Relaxed crystal structures

K2MnCl2F4 (I4/mmm), relaxed in r2SCAN:
{"group": "I4/mmm", "cell": {"a": 6.636, "c": 8.63}, "sites": [["K", "4d", 0, 0.5, 0.25], ["Mn", "2a", 0, 0, 0], ["Cl", "4e", 0, 0, 0.2666], ["F", "8i", 0.2718, 0, 0]]}

K2MnF6 (P-3m1), relaxed in r2SCAN:
{"group": "P-3m1", "cell": {"a": 5.595, "c": 4.604}, "sites": [["K", "2d", "1/3", "2/3", 0.7076], ["Mn", "1a", 0, 0, 0], ["F", "6i", 0.1549, -0.1549, 0.2201]]}

KMnF5 (P4/mmm), relaxed in r2SCAN:
{"group": "P4/mmm", "cell": {"a": 5.399, "c": 3.723}, "sites": [["K", "1d", 0.5, 0.5, 0.5], ["Mn", "1a", 0, 0, 0], ["F", "1b", 0, 0, 0.5], ["F", "4j", 0.2334, 0.2334, 0]]}
